Relaxed point defects in PrAgAl (Pnma)

Each is one defect in a periodic cell, named by the atoms that it adds and removes. Nearby atoms may have rearranged, and its site needn't be the most stable one. Unless it was free, the lattice is the bulk crystal's, which may come from another functional.

One Pr vacancy (Ag16Al16Pr15), relaxed in r2SCAN:
47
Lattice="-7.6988 0 7.664 0 -9.4509 -7.664 15.3977 -18.9017 -15.328" pbc="T T T"
Ag 13.012 -27.171 -19.751
Al 12.868 -24.724 -18.51
Pr 11.432 -22.395 -16.804
Al 9.007 -19.998 -16.085
Al 9.094 -24.835 -15.955
Ag 13.941 -20.053 -15.977
Ag 9.108 -22.47 -14.654
Pr 11.621 -20.046 -13.842
Pr 7.775 -20.086 -13.045
Pr 7.764 -24.917 -12.851
Ag 5.299 -22.411 -12.173
Ag 5.38 -17.72 -12.219
Al 10.131 -17.72 -12.112
Al 5.296 -20.054 -10.843
Al 5.296 -15.386 -10.843
Ag 10.048 -15.355 -10.819
Pr 7.639 -17.72 -10.008
Pr 7.62 -13.057 -10.004
Pr 3.723 -17.72 -9.179
Pr 3.733 -13.046 -9.14
Al 1.308 -15.443 -8.421
Ag 6.236 -10.64 -8.419
Ag 6.242 -15.388 -8.313
Al 1.395 -10.606 -8.291
Ag 1.518 -17.72 -6.954
Al 6.326 -17.72 -6.981
Al 6.297 -13.058 -6.987
Ag 1.41 -12.971 -6.99
Pr 3.922 -15.394 -6.178
Pr 3.956 -10.627 -6.215
Pr 0.076 -15.355 -5.381
Pr 0.065 -10.523 -5.187
Ag -2.4 -13.03 -4.509
Al 2.449 -13.023 -4.529
Al 2.537 -8.27 -4.524
Al -2.529 -10.717 -3.182
Ag 2.466 -10.658 -3.195
Ag 2.466 -5.881 -3.195
Pr -0.079 -3.482 -2.34
Pr -3.84 -8.27 -1.522
Ag -1.463 -5.899 -0.755
Al -1.226 -8.27 0.491
Ag -6.217 -8.27 0.678
Al -1.402 -3.481 0.677
Pr -3.743 -5.912 1.449
Al -5.249 -3.516 3.135
Ag -5.35 -1.184 4.509

One Ag vacancy (Ag15Al16Pr16), relaxed in r2SCAN:
47
Lattice="-7.6988 0 7.664 0 -9.4509 -7.664 15.3977 -18.9017 -15.328" pbc="T T T"
Ag 13.024 -27.171 -19.809
Al 13.017 -24.814 -18.49
Pr 11.51 -22.491 -16.794
Al 9.169 -24.821 -16.017
Al 9.11 -20.084 -16.017
Ag 14.005 -20.099 -15.955
Ag 9.134 -22.454 -14.694
Pr 11.661 -20.059 -13.849
Pr 7.802 -24.82 -12.976
Pr 7.78 -20.065 -13.019
Al 10.136 -17.72 -12.202
Ag 5.274 -22.438 -12.149
Ag 5.516 -17.72 -12.111
Ag 10.133 -15.354 -10.872
Al 5.29 -20.089 -10.773
Al 5.29 -15.352 -10.773
Pr 7.646 -17.72 -9.991
Pr 7.616 -13.001 -10.014
Pr 3.766 -17.72 -9.204
Pr 3.811 -12.949 -9.13
Al 1.411 -15.357 -8.353
Al 1.47 -10.619 -8.353
Ag 6.307 -15.342 -8.291
Ag 6.236 -10.642 -8.295
Ag 1.471 -17.72 -7.042
Al 6.317 -17.72 -6.966
Ag 1.436 -12.987 -7.03
Al 6.28 -12.984 -6.953
Pr 3.962 -15.382 -6.185
Pr 3.887 -10.525 -6.041
Pr 0.082 -15.376 -5.355
Pr 0.104 -10.621 -5.312
Al 2.429 -13.037 -4.56
Ag -2.425 -13.002 -4.485
Al -2.381 -10.627 -3.162
Ag 2.487 -10.734 -3.129
Ag 2.487 -5.805 -3.129
Pr -0.074 -8.27 -2.311
Pr -0.083 -3.538 -2.35
Pr -3.915 -8.27 -1.533
Ag -1.462 -5.897 -0.631
Al -6.281 -8.27 0.633
Al -1.458 -8.27 0.64
Al -1.419 -3.555 0.711
Pr -3.812 -6.014 1.623
Al -5.27 -3.502 3.104
Ag -5.265 -1.185 4.456

One Al vacancy (Ag16Al15Pr16), relaxed in r2SCAN:
47
Lattice="-7.6988 0 7.664 0 -9.4509 -7.664 15.3977 -18.9017 -15.328" pbc="T T T"
Ag 13 -27.171 -19.775
Al 12.929 -24.814 -18.467
Pr 11.452 -22.444 -16.79
Al 9.145 -24.819 -15.991
Al 9.13 -20.087 -16.042
Ag 13.95 -20.082 -15.969
Ag 9.11 -22.444 -14.652
Pr 11.613 -20.055 -13.819
Pr 7.721 -19.965 -13.121
Pr 7.783 -24.851 -12.969
Ag 5.285 -22.474 -12.127
Ag 5.242 -17.72 -12.136
Al 10.092 -17.72 -12.115
Ag 10.06 -15.351 -10.853
Al 5.302 -20.13 -10.829
Al 5.302 -15.311 -10.829
Pr 7.614 -17.72 -9.982
Pr 7.643 -13.031 -10.01
Pr 3.79 -17.72 -9.248
Pr 3.753 -12.996 -9.127
Al 1.431 -15.354 -8.378
Ag 6.251 -15.358 -8.305
Ag 6.312 -10.736 -8.349
Al 1.446 -10.622 -8.327
Ag 1.697 -17.72 -7.048
Al 6.258 -17.72 -6.986
Ag 1.411 -12.996 -6.988
Al 6.274 -13.048 -6.928
Pr 3.914 -15.386 -6.155
Pr 3.944 -10.644 -6.159
Pr 0.022 -15.475 -5.457
Pr 0.084 -10.59 -5.305
Ag -2.414 -12.967 -4.463
Al 2.422 -13.021 -4.524
Al 2.382 -8.27 -4.526
Ag 2.428 -10.657 -3.2
Ag 2.428 -5.882 -3.2
Al -2.469 -10.627 -3.139
Pr -0.055 -3.508 -2.346
Pr -0.122 -8.27 -2.245
Pr -3.935 -8.27 -1.484
Ag -1.387 -5.803 -0.685
Ag -6.249 -8.27 0.643
Al -1.424 -3.491 0.736
Pr -3.755 -5.895 1.505
Al -5.276 -3.518 3.14
Ag -5.338 -1.188 4.475
